Relaxed point defects in HfMo2O8 (P-31c)

Each is one defect in a periodic cell, named by the atoms that it adds and removes. Nearby atoms may have rearranged, and its site needn't be the most stable one. Unless it was free, the lattice is the bulk crystal's, which may come from another functional.

Nb in place of one Mo atom (Hf6Mo11NbO48, charge +3), loosely relaxed in r2SCAN+rVV10:
66
Lattice="-5.0343 -8.7196 0 -10.0686 0 0 0 0 -11.401" pbc="T T T"
Hf -9.965 -5.845 -11.169
O -5.834 -7.142 -10.754
Hf -4.847 -2.765 -10.778
O -0.814 -1.408 -10.675
O -8.32 -0.151 -10.593
O -10.947 -7.199 -10.079
O -10.919 -4.367 -10.096
O -8.307 -5.784 -10.003
O -5.843 -4.315 -9.865
O -3.134 -2.773 -9.745
O -5.765 -1.313 -9.748
Mo -11.91 -8.633 -9.579
Mo -6.559 -5.936 -9.634
Mo -11.417 -2.736 -9.578
O -8.98 -2.576 -9.246
O -7.666 -8.56 -9.073
O -3.737 -6.411 -9.106
O -6.391 -6.316 -7.982
O -12.322 -8.541 -7.937
O -11.186 -2.513 -7.885
Mo -8.702 -2.769 -7.561
Mo -8.191 -8.604 -7.461
Mo -3.609 -5.994 -7.46
O -6.927 -2.728 -7.449
O -4.296 -4.351 -7.291
O -4.191 -1.336 -7.319
O -9.289 -7.221 -7.154
O -11.931 -5.8 -7.111
O -9.213 -4.387 -7.043
O -9.243 -1.447 -6.428
O -6.84 -8.65 -6.277
O -4.311 -7.211 -6.326
Hf -5.207 -2.78 -6.348
Hf -10.243 -5.867 -6.013
O -6.239 -4.359 -5.457
Hf -10.09 -0.082 -5.298
O -3.496 -2.838 -5.111
O -11.086 -4.253 -4.955
O -6.048 -1.492 -4.973
O -11.057 -7.248 -4.713
O -8.649 -5.8 -4.669
Mo -2.024 -3.046 -4.191
O -6.006 -7.05 -4.086
Nb -7.023 -5.247 -4.129
O -1.047 -1.557 -4.105
O -8.446 -0.015 -4.094
Mo -6.648 -0.075 -4.044
O -3.69 -0.237 -3.327
O -4.387 -5.493 -3.206
O -7.502 -3.663 -3.017
O -5.543 -6.383 -2.871
O -2.543 -3.798 -2.656
O -6.279 -0.248 -2.396
Mo -3.406 -0.06 -1.667
Mo -3.179 -5.46 -1.551
O -9.047 -1.45 -1.58
O -6.652 -8.712 -1.53
Mo -8.091 -2.926 -1.46
O -13.867 -7.07 -1.217
O -11.545 -5.693 -1.153
O -9.08 -7.204 -1.049
O -9.078 -4.174 -0.756
O -4.032 -1.491 -0.764
O -6.646 -2.711 -0.523
O -3.989 -4.436 -0.418
Hf -15.038 -8.668 -0.349

Nb in place of one Mo atom (Hf6Mo11NbO48, atomic moments summing to 0.8 μB), loosely relaxed in r2SCAN+rVV10:
66
Lattice="-5.0343 -8.7196 0 -10.0686 0 0 0 0 -11.401" pbc="T T T"
Hf -5.09 -2.891 -11.226
Hf -0.058 -0.007 -11.228
O -10.971 -7.313 -10.694
O -8.454 -5.818 -10.675
O -10.97 -4.333 -10.675
O -5.944 -7.246 -10.095
O -5.939 -4.394 -10.118
O -0.959 -1.468 -10.106
O -5.999 -1.449 -10.086
O -13.497 -8.7 -10.025
O -3.425 -2.936 -10.022
Mo -11.742 -8.573 -9.695
Mo -6.945 -5.814 -9.72
Mo -11.74 -3.057 -9.694
O -8.636 -8.235 -9.085
O -12.835 -5.825 -9.061
O -8.642 -3.394 -9.086
O -11.516 -8.289 -8.033
O -7.238 -5.797 -8.04
O -11.52 -3.33 -8.03
Mo -8.421 -8.55 -7.426
Mo -13.177 -5.812 -7.389
Mo -8.42 -3.076 -7.427
O -6.667 -8.7 -7.109
O -4.12 -4.377 -7.053
O -6.665 -2.916 -7.121
O -9.148 -1.483 -7.08
O -4.118 -1.418 -7.076
O -14.194 -7.238 -7.02
O -9.162 -7.282 -6.407
O -11.692 -5.808 -6.408
O -9.159 -4.333 -6.393
Hf -4.99 -2.897 -5.931
Hf -10.023 -0.018 -5.924
Hf -9.969 -5.813 -5.219
O -10.845 -1.514 -4.773
O -5.809 -1.415 -4.762
O -13.398 -8.668 -4.71
O -5.897 -7.376 -4.702
O -5.897 -4.286 -4.747
O -3.331 -2.975 -4.719
O -10.908 -7.299 -4.145
O -8.284 -5.818 -4.068
O -10.909 -4.341 -4.127
Mo -1.721 -2.797 -3.968
Mo -6.752 -0.123 -3.967
Nb -6.438 -5.819 -3.898
O -3.817 -5.811 -3.48
O -8.272 -2.582 -3.453
O -3.251 -0.338 -3.45
O -1.862 -2.497 -2.293
O -6.887 -0.41 -2.29
O -5.999 -5.807 -1.923
Mo -3.621 -5.803 -1.772
Mo -8.368 -2.798 -1.768
Mo -3.336 -0.098 -1.768
O -9.258 -7.285 -1.554
O -11.923 -5.81 -1.503
O -9.261 -4.325 -1.534
O -6.735 -8.581 -1.073
O -6.735 -3.029 -1.065
O -14.223 -7.344 -1.02
O -4.145 -4.249 -1.039
O -9.303 -1.49 -0.987
O -4.265 -1.39 -0.953
Hf -10.155 -5.814 -0.428

Nb in place of one Mo atom (Hf6Mo11NbO48, charge +2, atomic moments summing to 0.9 μB), loosely relaxed in r2SCAN+rVV10:
66
Lattice="-5.0343 -8.7196 0 -10.0686 0 0 0 0 -11.401" pbc="T T T"
Hf -5.091 -2.803 -11.053
Hf -0.056 -0.045 -11.126
O -11.021 -7.256 -10.69
O -8.333 -5.803 -10.704
O -11.1 -4.416 -10.64
O -0.891 -1.515 -10.069
O -5.879 -7.246 -9.989
O -5.881 -4.388 -10.006
O -5.96 -1.362 -9.981
O -3.409 -2.871 -9.863
O -8.462 -0.019 -9.916
Mo -11.757 -8.488 -9.625
Mo -6.88 -5.814 -9.64
Mo -11.726 -3.085 -9.631
O -12.95 -5.966 -9.206
O -8.582 -8.051 -9.07
O -8.7 -3.53 -9.082
O -11.502 -8.163 -7.973
O -7.224 -5.773 -7.969
O -11.459 -3.404 -7.983
Mo -13.243 -5.851 -7.534
Mo -8.357 -3.177 -7.455
Mo -8.322 -8.457 -7.441
O -4.106 -4.369 -7.269
O -6.606 -2.899 -7.287
O -4.059 -1.336 -7.172
O -1.549 -0.013 -7.195
O -14.225 -7.244 -7.051
O -9.08 -1.569 -7.13
O -11.731 -5.793 -6.523
O -8.998 -7.244 -6.298
O -9.034 -4.374 -6.286
Hf -4.911 -2.829 -6.138
Hf -9.947 -0.148 -6.008
Hf -10.155 -5.827 -5.392
O -5.857 -4.429 -5.18
O -5.874 -7.404 -4.877
O -5.803 -1.496 -4.859
O -3.333 -3.069 -4.817
O -10.856 -1.553 -4.825
O -13.374 -8.691 -4.725
O -10.871 -7.346 -4.222
Nb -6.013 -5.815 -4.066
O -10.903 -4.392 -4.15
O -8.137 -5.812 -3.987
Mo -1.735 -2.844 -4.032
Mo -6.7 -0.187 -4.034
O -8.181 -2.666 -3.381
O -3.239 -0.319 -3.38
O -4.297 -5.712 -3.111
O -7.679 -5.677 -2.742
O -1.915 -2.55 -2.366
O -6.793 -0.479 -2.358
Mo -8.289 -2.726 -1.684
Mo -3.298 -0.119 -1.694
O -11.762 -5.784 -1.639
Mo -3.435 -5.752 -1.501
O -9.29 -7.352 -1.45
O -9.32 -4.139 -1.34
O -6.676 -8.527 -1.034
O -6.663 -3.059 -0.965
O -9.161 -1.31 -1.007
O -4.162 -1.468 -0.888
O -14.084 -7.177 -0.699
O -3.978 -4.333 -0.667
Hf -10.045 -5.79 -0.337

Ta in place of one Mo atom (Hf6Mo11O48Ta, charge -1), loosely relaxed in r2SCAN+rVV10:
66
Lattice="-5.0343 -8.7196 0 -10.0686 0 0 0 0 -11.401" pbc="T T T"
Hf -5.1 -8.713 -11.205
Hf -5.098 -2.903 -11.247
O -11.023 -7.314 -10.714
O -8.529 -5.823 -10.693
O -11.006 -4.318 -10.694
O -5.987 -4.391 -10.16
O -5.991 -7.233 -10.107
O -0.977 -1.475 -10.084
O -6.006 -1.444 -10.095
O -3.457 -2.917 -9.996
O -8.485 0 -9.967
Mo -7.011 -5.802 -9.76
Mo -11.754 -8.579 -9.691
Mo -11.768 -3.058 -9.686
O -8.648 -8.268 -9.089
O -12.801 -5.783 -9.05
O -8.612 -3.384 -9.093
O -7.294 -5.775 -8.079
O -11.489 -8.286 -8.036
O -11.523 -3.339 -8.026
Mo -8.399 -8.578 -7.429
Mo -13.12 -5.808 -7.37
Mo -8.378 -3.068 -7.431
O -1.602 0 -7.151
O -6.621 -2.902 -7.128
O -9.107 -1.486 -7.08
O -4.081 -1.439 -7.053
O -14.139 -7.241 -7.036
O -4.068 -4.385 -7.001
O -9.128 -7.311 -6.4
O -11.628 -5.818 -6.408
O -9.121 -4.321 -6.391
Hf -15.052 -8.703 -5.917
Hf -4.983 -2.933 -5.872
Hf -9.864 -5.819 -5.198
O -10.802 -1.54 -4.811
O -5.765 -1.389 -4.751
O -13.351 -8.67 -4.743
O -5.86 -7.404 -4.728
O -5.869 -4.257 -4.718
O -3.288 -2.964 -4.694
O -10.872 -7.276 -4.137
O -8.226 -5.828 -4.059
O -10.865 -4.362 -4.132
Mo -1.664 -2.811 -3.977
Mo -6.72 -0.097 -3.973
Ta -6.362 -5.836 -3.857
O -3.858 -5.84 -3.524
O -8.31 -2.553 -3.429
O -3.222 -0.325 -3.427
O -1.775 -2.494 -2.303
O -6.879 -0.387 -2.298
O -5.967 -5.83 -2.063
Mo -3.756 -5.82 -1.795
Mo -8.398 -2.8 -1.749
Mo -3.342 -0.078 -1.749
O -9.296 -7.28 -1.547
O -12.021 -5.812 -1.525
O -9.3 -4.326 -1.53
O -6.762 -2.983 -1.052
O -6.758 -8.615 -1.018
O -14.185 -7.378 -0.966
O -4.123 -4.238 -1.015
O -4.268 -1.394 -0.966
O -9.315 -1.495 -0.944
Hf -10.259 -5.809 -0.479

Ta in place of one Mo atom (Hf6Mo11O48Ta, charge +1), loosely relaxed in r2SCAN+rVV10:
66
Lattice="-5.0343 -8.7196 0 -10.0686 0 0 0 0 -11.401" pbc="T T T"
Hf -0.082 -0.09 -11.158
Hf -5.146 -2.826 -11.062
O -11.044 -7.287 -10.725
O -8.449 -5.761 -10.692
O -11.162 -4.439 -10.695
O -5.96 -7.269 -10.083
O -0.974 -1.547 -10.119
O -5.961 -4.416 -10.042
O -6.041 -1.365 -10.03
O -13.554 -8.709 -9.907
O -3.478 -2.926 -9.847
Mo -6.958 -5.845 -9.683
Mo -11.782 -3.126 -9.665
Mo -11.799 -8.483 -9.636
O -8.552 -8.041 -9.059
O -12.827 -6.01 -9.101
O -8.723 -3.429 -9.075
O -11.473 -8.211 -7.989
O -7.236 -5.796 -8.001
O -11.476 -3.443 -8.026
Mo -8.325 -3.104 -7.454
Mo -8.264 -8.46 -7.43
Mo -13.069 -5.839 -7.418
O -6.55 -2.877 -7.373
O -6.51 -8.703 -7.217
O -3.962 -4.366 -7.174
O -3.977 -1.34 -7.155
O -9.021 -1.511 -7.039
O -14.076 -7.205 -6.898
O -11.537 -5.796 -6.464
O -8.936 -7.259 -6.278
O -8.982 -4.334 -6.321
Hf -4.91 -2.849 -6.134
Hf -9.94 -0.069 -5.911
Hf -9.937 -5.795 -5.252
O -5.91 -4.363 -5.213
O -5.824 -1.446 -4.945
O -5.942 -7.414 -4.849
O -3.348 -3.035 -4.776
O -10.865 -1.528 -4.8
O -13.387 -8.656 -4.593
O -10.852 -7.321 -4.209
O -10.902 -4.354 -4.153
Ta -6.168 -5.77 -4.12
Mo -1.742 -2.819 -4.01
Mo -6.666 -0.163 -4.023
O -8.167 -5.812 -3.946
O -8.227 -2.606 -3.396
O -3.325 -0.409 -3.392
O -4.466 -5.665 -3.114
O -7.481 -5.46 -2.661
O -6.655 -0.501 -2.355
O -1.916 -2.543 -2.335
O -11.866 -5.832 -1.694
Mo -8.326 -2.813 -1.715
Mo -3.317 -0.157 -1.713
Mo -3.546 -5.775 -1.55
O -9.276 -7.369 -1.467
O -9.444 -4.171 -1.419
O -6.677 -8.602 -1.097
O -6.694 -3.097 -0.982
O -9.13 -1.387 -0.971
O -14.173 -7.229 -0.781
O -4.163 -1.483 -0.843
O -4.044 -4.381 -0.65
Hf -10.112 -5.819 -0.412

Ta in place of one Mo atom (Hf6Mo11O48Ta, charge +3), loosely relaxed in r2SCAN+rVV10:
66
Lattice="-5.0343 -8.7196 0 -10.0686 0 0 0 0 -11.401" pbc="T T T"
Hf -9.972 -5.847 -11.124
O -5.816 -7.139 -10.764
Hf -4.85 -2.759 -10.791
O -0.809 -1.402 -10.698
O -8.313 -0.151 -10.625
O -10.903 -4.353 -10.056
O -10.954 -7.191 -10.025
O -8.299 -5.791 -9.982
O -5.841 -4.317 -9.88
O -3.134 -2.761 -9.774
O -5.77 -1.307 -9.765
Mo -11.927 -8.638 -9.578
Mo -6.544 -5.941 -9.637
Mo -11.419 -2.712 -9.582
O -8.986 -2.531 -9.235
O -7.64 -8.551 -9.067
O -13.78 -6.438 -9.101
O -6.341 -6.306 -7.985
O -12.358 -8.597 -7.939
O -11.218 -2.452 -7.893
Mo -8.697 -2.758 -7.557
Mo -8.183 -8.616 -7.46
Mo -3.609 -6 -7.457
O -6.922 -2.749 -7.452
O -4.271 -4.343 -7.309
O -4.183 -1.347 -7.338
O -9.285 -7.235 -7.159
O -11.934 -5.828 -7.093
O -9.245 -4.376 -7.081
Hf -5.203 -2.791 -6.353
O -9.247 -1.462 -6.401
O -6.842 -8.648 -6.26
O -4.314 -7.209 -6.312
Hf -10.221 -5.871 -6.015
O -6.189 -4.352 -5.436
Hf -10.088 -0.078 -5.287
O -3.477 -2.818 -5.125
O -11.078 -4.247 -4.97
O -6.037 -1.477 -4.987
O -11.045 -7.233 -4.697
O -8.612 -5.773 -4.722
Mo -2.017 -3.051 -4.198
O -6.045 -7.055 -4.077
Ta -6.997 -5.251 -4.133
O -1.044 -1.564 -4.087
O -8.436 -0.009 -4.095
Mo -6.637 -0.068 -4.047
O -3.701 -0.191 -3.332
O -4.461 -5.465 -3.181
O -7.492 -3.739 -3
O -5.593 -6.363 -2.844
O -2.559 -3.837 -2.679
O -6.273 -0.256 -2.398
Mo -3.422 -0.049 -1.667
Mo -3.18 -5.457 -1.552
O -9.055 -1.476 -1.602
O -6.668 -8.704 -1.53
Mo -8.1 -2.949 -1.462
O -13.862 -7.08 -1.26
O -11.559 -5.684 -1.102
O -9.1 -7.208 -1.017
O -4.044 -1.504 -0.797
O -9.087 -4.18 -0.734
O -6.661 -2.713 -0.527
Hf -15.034 -8.662 -0.373
O -4 -4.452 -0.415

Ta in place of one Mo atom (Hf6Mo11O48Ta, atomic moments summing to 0.8 μB), loosely relaxed in r2SCAN+rVV10:
66
Lattice="-5.0343 -8.7196 0 -10.0686 0 0 0 0 -11.401" pbc="T T T"
Hf -5.106 -2.886 -11.229
Hf -0.075 -0.012 -11.204
O -11.003 -7.306 -10.714
O -8.485 -5.824 -10.678
O -10.992 -4.329 -10.695
O -5.971 -7.241 -10.093
O -5.964 -4.39 -10.132
O -0.981 -1.475 -10.098
O -6.02 -1.442 -10.103
O -13.516 -8.687 -10.001
O -3.448 -2.938 -10.016
Mo -11.756 -8.565 -9.698
Mo -6.972 -5.808 -9.726
Mo -11.761 -3.068 -9.695
O -8.653 -8.252 -9.084
O -12.816 -5.796 -9.054
O -8.624 -3.403 -9.086
O -11.508 -8.28 -8.041
O -7.26 -5.791 -8.046
O -11.526 -3.344 -8.034
Mo -8.408 -8.559 -7.426
Mo -13.145 -5.809 -7.378
Mo -8.396 -3.078 -7.428
O -6.647 -8.699 -7.14
O -6.64 -2.919 -7.121
O -9.122 -1.485 -7.087
O -14.166 -7.238 -7.029
O -4.095 -4.384 -7.013
O -4.094 -1.425 -7.05
O -9.14 -7.291 -6.401
O -11.657 -5.814 -6.405
O -9.14 -4.326 -6.387
Hf -4.98 -2.904 -5.906
Hf -10.013 -0.013 -5.94
Hf -9.923 -5.816 -5.207
O -10.841 -1.519 -4.804
O -13.386 -8.655 -4.721
O -5.892 -7.377 -4.73
O -5.898 -4.281 -4.732
O -3.322 -2.984 -4.686
O -5.804 -1.413 -4.749
O -10.888 -7.294 -4.142
O -8.228 -5.824 -4.076
O -10.887 -4.347 -4.13
Mo -1.697 -2.8 -3.973
Mo -6.745 -0.111 -3.968
Ta -6.392 -5.83 -3.896
O -3.916 -5.829 -3.479
O -8.308 -2.556 -3.447
O -3.238 -0.334 -3.447
O -1.812 -2.489 -2.299
O -6.895 -0.393 -2.291
O -6.048 -5.825 -1.925
Mo -3.644 -5.81 -1.77
Mo -8.381 -2.792 -1.765
Mo -3.337 -0.096 -1.767
O -9.271 -7.288 -1.556
O -11.944 -5.812 -1.545
O -9.272 -4.322 -1.537
O -6.739 -8.578 -1.065
O -6.736 -3.029 -1.089
O -14.236 -7.335 -0.991
O -4.157 -4.264 -1.027
O -9.296 -1.486 -0.956
O -4.259 -1.402 -0.964
Hf -10.174 -5.812 -0.444

Ta in place of one Mo atom (Hf6Mo11O48Ta, charge +2, atomic moments summing to 0.9 μB), loosely relaxed in r2SCAN+rVV10:
66
Lattice="-5.0343 -8.7196 0 -10.0686 0 0 0 0 -11.401" pbc="T T T"
Hf -0.063 -0.049 -11.101
Hf -5.103 -2.796 -11.045
O -11.015 -7.258 -10.702
O -8.367 -5.78 -10.69
O -11.11 -4.403 -10.656
O -5.905 -7.235 -9.993
O -5.91 -4.377 -10.004
O -0.898 -1.512 -10.034
O -5.963 -1.349 -9.979
O -3.418 -2.865 -9.86
O -8.464 -0.018 -9.902
Mo -11.756 -8.477 -9.626
Mo -6.909 -5.804 -9.639
Mo -11.735 -3.088 -9.626
O -12.929 -5.981 -9.211
O -8.572 -8.036 -9.065
O -8.722 -3.533 -9.069
O -11.481 -8.156 -7.977
O -7.236 -5.752 -7.964
O -11.487 -3.43 -7.982
Mo -13.229 -5.859 -7.541
Mo -8.33 -8.464 -7.438
Mo -8.358 -3.187 -7.446
O -4.102 -4.383 -7.276
O -6.602 -2.908 -7.305
O -4.064 -1.342 -7.195
O -1.555 -0.016 -7.185
O -14.203 -7.26 -7.065
O -9.08 -1.585 -7.108
O -11.724 -5.8 -6.526
O -9.007 -7.254 -6.292
O -9.027 -4.384 -6.272
Hf -4.914 -2.842 -6.146
Hf -9.948 -0.141 -6.002
Hf -10.156 -5.83 -5.384
O -5.841 -4.417 -5.168
O -5.845 -7.387 -4.891
O -5.799 -1.49 -4.881
O -3.316 -3.046 -4.843
O -10.842 -1.536 -4.799
O -13.365 -8.694 -4.727
O -10.872 -7.346 -4.209
Ta -6.038 -5.811 -4.079
O -10.902 -4.387 -4.149
O -8.131 -5.835 -4.038
Mo -1.73 -2.835 -4.03
Mo -6.694 -0.192 -4.035
O -8.186 -2.655 -3.385
O -3.246 -0.314 -3.38
O -4.41 -5.706 -3.056
O -7.677 -5.685 -2.749
O -1.938 -2.547 -2.365
O -6.791 -0.502 -2.36
O -11.798 -5.791 -1.65
Mo -8.292 -2.715 -1.688
Mo -3.294 -0.123 -1.692
Mo -3.469 -5.753 -1.479
O -9.26 -7.337 -1.444
O -9.315 -4.139 -1.356
O -6.668 -8.553 -1.033
O -6.666 -3.051 -0.967
O -9.172 -1.311 -0.995
O -4.175 -1.459 -0.881
O -14.094 -7.18 -0.673
O -3.986 -4.337 -0.635
Hf -10.064 -5.782 -0.354

P in place of one Mo atom (Hf6Mo11O48P, charge -1), loosely relaxed in r2SCAN+rVV10:
66
Lattice="-5.0343 -8.7196 0 -10.0686 0 0 0 0 -11.401" pbc="T T T"
Hf -5.082 -8.693 -11.301
Hf -5.078 -2.919 -11.317
O -8.482 -5.825 -10.656
O -10.9 -7.347 -10.616
O -10.901 -4.311 -10.578
O -5.941 -4.393 -10.182
O -0.968 -1.433 -10.152
O -13.476 -8.679 -10.107
O -5.945 -7.244 -10.138
O -3.413 -2.97 -10.109
O -5.998 -1.495 -10.12
Mo -6.946 -5.809 -9.752
Mo -11.729 -8.632 -9.698
Mo -11.737 -3.006 -9.697
O -8.621 -8.459 -9.011
O -12.79 -5.815 -8.975
O -8.608 -3.196 -9.009
O -7.214 -5.785 -8.074
O -11.547 -8.411 -8.021
O -11.563 -3.199 -8.015
Mo -8.414 -8.666 -7.332
Mo -13.089 -5.805 -7.295
Mo -8.405 -2.957 -7.334
O -4.033 -4.368 -6.952
O -6.649 -2.86 -7.005
O -1.622 -0.032 -7.005
O -14.103 -7.235 -6.928
O -4.127 -1.49 -6.853
O -9.152 -1.401 -6.889
O -9.138 -7.297 -6.437
O -11.563 -5.799 -6.378
O -9.128 -4.302 -6.402
Hf -5.027 -8.594 -5.755
Hf -5.028 -3.039 -5.747
Hf -9.794 -5.812 -5.191
O -5.933 -7.093 -4.789
O -5.935 -4.562 -4.813
O -13.387 -8.626 -4.594
O -3.314 -3.021 -4.59
O -5.845 -1.509 -4.611
O -10.871 -1.428 -4.641
O -10.787 -7.324 -4.179
O -8.011 -5.824 -4.189
P -6.454 -5.82 -4.059
O -10.785 -4.321 -4.146
Mo -1.668 -2.82 -3.918
Mo -6.708 -0.097 -3.92
O -3.436 -5.829 -3.598
O -8.304 -2.579 -3.441
O -3.267 -0.338 -3.435
O -5.979 -5.804 -2.622
O -1.778 -2.596 -2.236
O -6.818 -0.294 -2.233
Mo -3.72 -5.807 -1.925
Mo -8.416 -2.849 -1.766
Mo -3.373 -0.03 -1.767
O -9.316 -7.225 -1.571
O -9.322 -4.37 -1.533
O -12.059 -5.803 -1.329
O -4.256 -7.363 -1.179
O -4.253 -4.228 -1.216
O -6.782 -8.596 -1.059
O -6.788 -2.986 -1.055
O -9.325 -1.518 -0.999
O -4.276 -1.346 -0.96
Hf -10.254 -5.813 -0.4

P in place of one Mo atom (Hf6Mo11O48P, charge +1, atomic moments summing to 1.7 μB), loosely relaxed in r2SCAN+rVV10:
66
Lattice="-5.0343 -8.7196 0 -10.0686 0 0 0 0 -11.401" pbc="T T T"
Hf -0.026 -0.023 -11.338
Hf -5.06 -2.881 -11.061
O -10.875 -7.302 -10.59
O -8.359 -5.769 -10.579
O -10.936 -4.361 -10.58
O -13.442 -8.702 -10.172
O -5.844 -7.241 -10.178
O -0.906 -1.436 -10.17
O -5.892 -4.369 -9.914
O -3.341 -2.937 -9.939
O -5.946 -1.435 -9.936
Mo -11.738 -8.559 -9.654
Mo -11.65 -3.009 -9.652
Mo -6.836 -5.856 -9.641
O -8.497 -8.317 -9.069
O -12.951 -5.934 -9.066
O -8.743 -3.155 -9.078
O -11.661 -8.269 -7.978
O -7.134 -5.971 -7.971
O -11.418 -3.199 -7.976
Mo -8.419 -8.599 -7.396
Mo -13.239 -5.869 -7.392
Mo -8.509 -2.984 -7.404
O -4.162 -4.409 -7.1
O -6.744 -2.928 -7.127
O -4.18 -1.457 -7.088
O -14.254 -7.261 -6.906
O -1.675 -0.031 -6.891
O -9.198 -1.425 -6.839
O -9.242 -7.305 -6.483
O -9.187 -4.371 -6.511
O -11.716 -5.784 -6.45
Hf -5.035 -2.919 -5.986
Hf -5.027 -8.705 -5.711
Hf -10.024 -5.811 -5.319
O -6.028 -4.543 -5.001
O -6.004 -7.063 -4.772
O -3.375 -3.007 -4.786
O -5.887 -1.474 -4.808
O -13.448 -8.604 -4.49
O -0.854 -1.405 -4.5
O -8.125 -5.791 -4.35
P -6.619 -5.757 -4.328
O -10.878 -7.317 -4.202
O -10.886 -4.299 -4.212
Mo -1.802 -2.826 -3.942
Mo -6.718 -0.14 -3.944
O -3.766 -5.565 -3.412
O -8.058 -2.656 -3.419
O -3.394 -0.461 -3.391
O -6.196 -5.603 -2.829
O -2.045 -2.747 -2.262
O -6.695 -0.407 -2.266
Mo -3.492 -5.745 -1.697
Mo -8.273 -2.844 -1.741
Mo -3.364 -0.127 -1.722
O -9.21 -7.272 -1.494
O -11.807 -5.814 -1.457
O -9.203 -4.351 -1.506
O -6.707 -8.664 -1.165
O -4.201 -7.271 -1.147
O -9.246 -1.489 -1.096
O -6.699 -3.015 -0.902
O -4.2 -4.379 -0.828
O -4.223 -1.398 -0.802
Hf -10.04 -5.807 -0.313

P in place of one Mo atom (Hf6Mo11O48P, charge +3), loosely relaxed in r2SCAN+rVV10:
66
Lattice="-5.0343 -8.7196 0 -10.0686 0 0 0 0 -11.401" pbc="T T T"
Hf -5.073 -2.888 -11.242
Hf -10.002 -0.077 -10.93
O -10.959 -4.393 -10.766
O -10.903 -7.314 -10.74
O -8.382 -5.898 -10.713
O -5.894 -4.412 -10.196
O -3.322 -2.873 -10.156
O -5.803 -1.45 -10.031
O -5.877 -7.29 -9.886
O -10.873 -1.546 -9.873
O -8.288 -0.036 -9.906
Mo -11.553 -8.571 -9.656
Mo -6.895 -5.826 -9.704
Mo -11.694 -3.136 -9.712
O -13.097 -5.82 -9.18
O -8.689 -8.249 -8.985
O -8.734 -3.497 -9.003
O -7.257 -5.683 -8.056
O -11.656 -3.586 -8.069
O -11.325 -8.212 -8.009
Mo -3.405 -5.664 -7.537
Mo -8.58 -3.079 -7.368
Mo -8.612 -8.465 -7.302
O -4.359 -4.199 -7.264
O -9.301 -1.421 -7.237
O -4.41 -7.069 -7.066
O -6.881 -8.587 -6.867
O -6.863 -2.89 -6.921
O -4.337 -1.312 -6.87
O -9.285 -7.062 -6.392
O -12.035 -5.751 -6.422
O -9.375 -4.245 -6.262
Hf -10.054 -0.014 -6.075
Hf -5.142 -2.885 -5.853
Hf -10.432 -5.763 -5.383
O -13.456 -8.641 -4.863
O -3.304 -2.972 -4.859
O -10.827 -1.578 -4.949
O -5.675 -4.63 -4.735
O -5.914 -7.171 -4.454
O -5.864 -1.525 -4.491
O -10.95 -7.346 -4.204
O -7.44 -7.311 -4.16
Mo -1.757 -2.716 -4.055
O -11.015 -4.313 -3.987
Mo -6.878 -0.129 -3.956
P -5.399 -5.745 -3.772
O -7.647 -8.597 -3.691
O -3.839 -5.997 -3.633
O -8.341 -2.406 -3.394
O -2.094 -2.013 -2.486
O -5.873 -5.676 -2.366
O -7.144 -0.175 -2.282
Mo -3.584 -5.874 -1.685
Mo -8.364 -2.739 -1.726
Mo -3.093 -0.148 -1.738
O -9.064 -7.385 -1.62
O -11.905 -5.931 -1.586
O -9.195 -4.32 -1.557
O -6.692 -2.859 -1.077
O -4.202 -1.34 -1.074
O -3.97 -4.327 -0.977
O -9.329 -1.485 -0.869
O -6.762 -8.639 -0.706
O -14.224 -7.217 -0.741
Hf -10.034 -5.83 -0.453

P in place of one Mo atom (Hf6Mo11O48P, atomic moments summing to 0.9 μB), loosely relaxed in r2SCAN+rVV10:
66
Lattice="-5.0343 -8.7196 0 -10.0686 0 0 0 0 -11.401" pbc="T T T"
Hf -5.032 -2.887 -11.208
Hf -10.068 -0.014 -11.175
O -10.906 -7.301 -10.664
O -8.368 -5.819 -10.619
O -10.903 -4.341 -10.646
O -5.875 -4.373 -10.067
O -13.404 -8.711 -10.02
O -5.879 -7.257 -10.022
O -3.344 -2.932 -10.036
O -5.91 -1.457 -10.042
O -0.885 -1.465 -10.042
Mo -11.656 -8.58 -9.668
Mo -6.859 -5.806 -9.658
Mo -11.67 -3.06 -9.666
O -8.672 -8.389 -9.053
O -12.855 -5.802 -9.056
O -8.647 -3.257 -9.053
O -11.468 -8.292 -8.002
O -7.183 -5.783 -7.994
O -11.496 -3.344 -7.998
Mo -8.483 -8.645 -7.378
Mo -13.187 -5.803 -7.384
Mo -8.469 -2.984 -7.38
O -14.188 -7.24 -7.032
O -4.122 -4.369 -7.029
O -6.722 -2.853 -7.031
O -9.22 -1.413 -6.972
O -1.697 -0.05 -7.043
O -4.197 -1.487 -6.943
O -9.19 -7.293 -6.448
O -11.685 -5.81 -6.409
O -9.187 -4.317 -6.432
Hf -5.063 -8.633 -5.844
Hf -5.064 -2.995 -5.817
Hf -9.973 -5.811 -5.275
O -6.018 -7.085 -4.911
O -6.012 -4.549 -4.89
O -13.439 -8.604 -4.659
O -10.886 -1.425 -4.672
O -3.366 -3.021 -4.641
O -5.862 -1.489 -4.646
O -8.128 -5.816 -4.286
P -6.591 -5.821 -4.268
O -10.873 -7.327 -4.191
O -10.869 -4.3 -4.181
Mo -1.728 -2.787 -3.944
Mo -6.776 -0.113 -3.946
O -3.811 -5.841 -3.389
O -8.224 -2.518 -3.418
O -3.163 -0.38 -3.418
O -6.297 -5.836 -2.73
O -1.835 -2.591 -2.255
O -6.899 -0.295 -2.256
Mo -3.476 -5.816 -1.711
Mo -8.316 -2.787 -1.74
Mo -3.262 -0.098 -1.743
O -9.171 -7.275 -1.536
O -11.773 -5.811 -1.525
O -9.181 -4.332 -1.516
O -6.674 -8.638 -1.011
O -4.161 -4.336 -0.99
O -6.684 -2.96 -1.024
O -14.229 -7.264 -0.934
O -9.254 -1.489 -0.947
O -4.203 -1.392 -0.942
Hf -10.05 -5.814 -0.382
